Relaxed surfaces of KNaGa2Ti4O12 (P-1)

Miller indices refer to the conventional cell with roughly a = 7.4 Å, b = 8.9 Å, c = 8.0 Å, alpha = 78.1°, beta = 103.4°, gamma = 90.0°. A slab's termination, or an adsorbate's site, needn't be the most stable one. Unless it was free, the lattice is the bulk crystal's, which may come from another functional.

A (001) slab (8 Ga, 4 K, 4 Na, 48 O and 16 Ti atoms), relaxed in r2SCAN+rVV10:
80
Lattice="7.4254 0 0 0.0017 8.8827 0 0 0 30.6881" pbc="T T F"
K 7.411 3.005 8.071
Na 3.699 5.886 8.401
O 1.809 1.52 9.33
O 1.967 7.393 9.347
O 5.456 7.395 9.329
O 5.61 1.532 9.352
O 5.516 4.546 9.351
O 1.901 4.553 9.357
Ti 1.861 0.069 10.373
Ti 5.556 0.064 10.369
Ga 1.895 3.018 10.503
Ga 5.527 3.024 10.534
Ti 1.826 5.965 10.52
Ti 5.595 5.963 10.498
O 7.422 0.043 10.961
O 3.711 0.089 10.98
O 0.008 3.052 11.03
O 3.715 5.938 11.025
O 7.42 5.95 11.037
O 3.702 3.032 11.089
O 1.853 1.5 12.014
O 1.853 7.451 12.031
O 5.569 7.467 11.986
O 5.567 1.525 12.054
O 1.854 4.532 12.113
O 5.569 4.485 12.098
Ga 3.73 7.457 12.543
Ti 0.01 1.5 12.567
Ti 3.697 1.495 12.596
Ga 7.404 7.473 12.561
Ti 0.001 4.49 12.667
Ti 3.708 4.498 12.674
O 3.711 0.084 13.699
O 7.424 0.106 13.695
O 0.06 2.975 13.731
O 3.647 2.98 13.749
O 3.773 5.959 13.733
O 7.364 5.956 13.728
K 1.857 7.494 15.241
Na 5.571 6.034 15.29
K 5.57 1.388 15.447
Na 1.856 2.849 15.398
O 3.78 5.902 16.939
O 0.063 2.926 16.96
O 3.654 2.924 16.955
O 7.367 5.907 16.957
O 0.003 8.777 16.993
O 3.716 8.799 16.989
Ti 0 4.392 18.021
Ti 3.719 4.385 18.014
Ga 0.023 1.409 18.127
Ga 3.697 1.426 18.145
Ti 3.731 7.388 18.092
Ti 7.417 7.382 18.121
O 1.858 4.398 18.59
O 5.573 4.351 18.575
O 1.86 7.357 18.634
O 1.858 1.416 18.702
O 5.574 1.431 18.657
O 5.574 7.382 18.674
O 3.725 5.85 19.599
O 0.007 2.933 19.651
O 3.712 2.945 19.663
O 7.419 5.83 19.658
O 0.006 8.839 19.727
O 3.716 8.794 19.708
Ti 1.832 2.92 20.19
Ti 5.601 2.918 20.168
Ga 1.9 5.859 20.154
Ga 5.532 5.865 20.185
Ti 1.871 8.819 20.319
Ti 5.567 8.813 20.315
O 5.46 1.489 21.341
O 1.911 4.336 21.337
O 5.526 4.329 21.331
O 1.817 7.351 21.336
O 1.971 1.488 21.359
O 5.618 7.363 21.358
Na 3.728 2.996 22.287
K 0.016 5.878 22.617

A (001) slab (8 Ga, 4 K, 4 Na, 48 O and 16 Ti atoms), relaxed in r2SCAN+rVV10:
80
Lattice="7.4254 0 0 0.0017 8.8827 0 0 0 31.0548" pbc="T T F"
K 1.846 7.02 8.009
Na 1.865 1.678 8.737
O 0.096 2.89 9.545
O 3.619 2.891 9.543
O 0.069 5.861 9.517
O 3.645 5.873 9.499
O 0.181 8.769 9.505
O 3.531 8.79 9.52
Ti 0.003 4.343 10.597
Ti 3.71 4.354 10.577
Ti 7.415 7.348 10.625
Ti 3.725 7.357 10.618
Ga 3.743 1.4 10.731
Ga 7.391 1.385 10.701
O 5.568 7.403 11.132
O 1.847 1.422 11.246
O 5.575 1.4 11.239
O 5.566 4.325 11.154
O 1.861 4.363 11.208
O 1.858 7.322 11.197
O 3.739 5.859 12.149
O 7.4 5.849 12.193
O 7.422 8.788 12.219
O 3.719 2.883 12.256
O 7.419 2.93 12.261
O 3.717 8.806 12.254
Ga 1.88 5.849 12.701
Ga 5.55 5.831 12.735
Ti 1.852 2.903 12.814
Ti 5.573 2.903 12.819
Ti 1.844 8.789 12.789
Ti 5.582 8.785 12.8
O 1.794 1.394 13.919
O 5.631 1.392 13.92
O 5.51 4.337 13.911
O 1.917 4.352 13.896
O 1.854 7.363 13.874
O 5.571 7.355 13.874
K 0.02 5.874 15.399
Na 3.702 4.289 15.466
Na 0.011 1.285 15.588
K 3.695 8.582 15.656
O 5.629 1.236 17.144
O 1.919 4.18 17.136
O 5.508 4.182 17.134
O 1.797 1.221 17.159
O 1.861 7.093 17.181
O 5.569 7.101 17.181
Ti 1.861 2.671 18.241
Ti 5.566 2.671 18.236
Ti 1.871 5.668 18.266
Ti 5.559 5.672 18.255
Ga 5.591 8.626 18.32
Ga 1.836 8.608 18.354
O 3.72 2.644 18.793
O 7.42 2.691 18.798
O 3.719 5.669 18.836
O 7.424 5.65 18.8
O 3.74 8.608 18.862
O 7.402 8.597 18.906
O 1.853 1.211 19.847
O 1.867 4.151 19.809
O 5.564 4.174 19.815
O 5.573 1.248 19.901
O 1.857 7.134 19.858
O 5.572 7.054 19.923
Ga 7.396 4.174 20.324
Ga 3.748 4.188 20.353
Ti 3.726 7.108 20.43
Ti 7.416 7.1 20.437
Ti 0.003 1.22 20.478
Ti 3.71 1.23 20.458
O 0.095 2.682 21.512
O 3.618 2.684 21.51
O 0.184 5.667 21.535
O 3.534 5.687 21.55
O 3.646 8.595 21.538
O 0.07 8.584 21.556
Na 1.848 3.895 22.317
K 1.869 7.437 23.046

A (001) slab (12 Ga, 6 K, 6 Na, 72 O and 24 Ti atoms), relaxed in r2SCAN+rVV10 with the first 44 atoms held:
120
Lattice="7.4254 0 0 0.0017 8.8827 0 0 0 38.315" pbc="T T F"
K 1.865 7.522 15.224
Na 5.575 5.951 15.281
Na 1.852 2.932 15.407
K 5.562 1.361 15.465
O 3.775 5.852 16.941
O 0.059 2.901 16.972
O 3.654 2.901 16.969
O 7.365 5.842 16.956
O 3.716 8.772 16.996
O 7.424 8.753 16.981
Ti 3.718 4.35 18.044
Ga 0.021 1.39 18.127
Ti 7.423 4.343 18.063
Ti 3.728 7.341 18.075
Ti 7.414 7.335 18.078
Ga 3.693 1.402 18.153
O 5.566 4.312 18.614
O 1.86 4.357 18.622
O 1.859 7.324 18.603
O 5.569 7.343 18.639
O 1.849 1.396 18.706
O 5.577 1.406 18.665
O 3.721 5.833 19.609
O 0.004 2.917 19.701
O 3.71 2.872 19.693
O 7.418 5.822 19.65
O 0.003 8.768 19.676
O 3.713 8.787 19.712
Ga 1.878 5.826 20.162
Ga 5.55 5.839 20.188
Ti 1.845 8.77 20.24
Ti 5.583 8.776 20.237
Ti 1.853 2.879 20.271
Ti 5.573 2.885 20.252
O 1.917 4.328 21.346
O 5.512 4.327 21.343
O 1.856 7.339 21.319
O 5.574 7.358 21.334
O 1.796 1.376 21.374
O 5.631 1.387 21.359
Na 3.718 4.296 22.908
K 0.008 5.868 22.85
Na 7.421 1.277 23.034
K 3.707 8.589 23.091
K 7.411 3.009 8.077
Na 3.7 5.891 8.4
O 1.809 1.525 9.332
O 5.456 7.402 9.331
O 5.609 1.537 9.354
O 1.901 4.559 9.358
O 5.517 4.552 9.352
O 1.968 7.401 9.351
Ti 1.861 0.077 10.377
Ti 5.557 0.071 10.373
Ga 1.895 3.024 10.504
Ga 5.527 3.029 10.535
Ti 1.827 5.972 10.521
Ti 5.595 5.969 10.498
O 3.711 0.096 10.984
O 7.422 0.051 10.965
O 0.008 3.057 11.031
O 3.716 5.945 11.026
O 7.42 5.957 11.037
O 3.702 3.037 11.09
O 1.853 1.508 12.017
O 1.854 7.457 12.034
O 5.57 7.472 11.987
O 5.567 1.533 12.057
O 1.854 4.537 12.113
O 5.569 4.491 12.098
Ga 3.732 7.462 12.544
Ti 0.009 1.509 12.572
Ti 3.696 1.503 12.6
Ga 7.403 7.479 12.563
Ti 0.002 4.496 12.664
Ti 3.707 4.503 12.671
O 3.712 0.089 13.699
O 7.424 0.112 13.695
O 0.058 2.986 13.734
O 3.772 5.962 13.733
O 7.367 5.96 13.727
O 3.649 2.991 13.752
O 1.798 1.266 24.582
O 5.629 1.269 24.588
O 1.922 4.237 24.563
O 5.513 4.242 24.581
O 1.859 7.139 24.616
O 5.572 7.117 24.62
Ti 1.863 2.725 25.644
Ti 5.569 2.733 25.651
Ti 1.874 5.725 25.715
Ti 5.561 5.72 25.743
Ga 1.84 8.649 25.771
Ga 5.594 8.632 25.752
O 0.002 2.737 26.217
O 3.717 2.691 26.202
O 0.004 5.695 26.258
O 3.718 5.72 26.298
O 0.002 8.639 26.328
O 3.718 8.654 26.281
O 1.868 4.191 27.224
O 1.855 1.283 27.289
O 5.575 1.271 27.278
O 5.563 4.171 27.284
O 1.859 7.132 27.331
O 5.574 7.177 27.35
Ti 3.743 1.257 27.794
Ti 7.401 1.259 27.817
Ga 0.043 4.199 27.78
Ga 3.675 4.205 27.811
Ti 0.014 7.158 27.942
Ti 3.709 7.152 27.938
O 0.054 2.676 28.963
O 3.669 2.669 28.957
O 3.761 5.703 28.983
O 7.386 5.691 28.961
O 0.116 8.709 28.984
O 3.604 8.71 28.964
Na 1.871 1.337 29.915
K 5.585 4.219 30.238
